Relaxed point defects in SbTeLi5 (P4/mmm)

Each is one defect in a periodic cell, named by the atoms that it adds and removes. Nearby atoms may have rearranged, and its site needn't be the most stable one. Unless it was free, the lattice is the bulk crystal's, which may come from another functional.

One Te vacancy (Li45Sb9Te8), relaxed in r2SCAN+rVV10:
62
Lattice="-9.071 4.5355 0 0 -9.071 -6.7089 -13.6065 -13.6065 0" pbc="T T T"
Li -15.814 -20.409 -6.673
Sb -13.594 -18.162 -6.686
Sb -22.667 -18.135 -6.707
Sb -18.153 -18.127 -6.695
Li -11.353 -15.956 -6.662
Li -15.939 -15.858 -6.667
Sb -18.164 -13.621 -6.696
Li -6.802 -11.329 -6.624
Li -15.885 -13.586 -4.961
Li -11.339 -13.625 -4.967
Li -18.136 -11.346 -4.96
Li -13.603 -11.34 -4.975
Li -11.34 -9.078 -4.974
Li -9.073 -6.798 -4.967
Li -4.523 -6.793 -4.952
Li -11.327 -4.545 -4.956
Li -15.874 -18.141 -4.946
Li -18.238 -15.879 -4.918
Li -13.629 -15.879 -4.946
Li -20.412 -13.709 -4.906
Li -9.074 -11.339 -4.941
Li -15.871 -9.068 -4.936
Li -6.802 -9.042 -4.933
Li -13.6 -6.801 -4.938
Li -6.806 -4.469 -4.943
Li -8.979 -2.28 -4.922
Te -15.934 -15.865 -3.353
Te -20.414 -11.393 -3.362
Te -11.341 -11.351 -3.359
Te -15.875 -11.326 -3.35
Te -11.338 -6.816 -3.359
Te -11.28 -2.277 -3.356
Te -6.801 -11.326 -3.35
Te -6.799 -6.749 -3.347
Li -13.619 -15.885 -1.757
Li -15.886 -13.597 -1.753
Li -11.34 -13.636 -1.776
Li -13.613 -11.341 -1.771
Li -9.068 -11.339 -1.768
Li -11.342 -9.074 -1.773
Li -4.513 -6.799 -1.763
Li -2.268 -4.536 -1.763
Li -6.801 -4.433 -1.803
Li -8.975 -2.263 -1.791
Li -4.628 -2.255 -1.787
Li -6.801 -0.066 -1.766
Li -18.14 -11.344 -1.741
Li -15.873 -9.064 -1.735
Li -6.803 -9.052 -1.742
Li -13.61 -6.802 -1.734
Li -9.077 -6.796 -1.748
Li -11.328 -4.557 -1.747
Li -11.34 -11.349 -0.084
Li -6.789 -6.721 -0.047
Sb -13.607 -4.536 0
Sb -9.05 -4.521 -0.013
Sb -4.548 -4.516 -0.023
Li -11.274 -2.284 -0.042
Li -2.328 -2.269 -0.036
Sb -9.06 -0.015 -0.014
Sb -4.546 -0.007 -0.001
Li -6.803 2.268 0
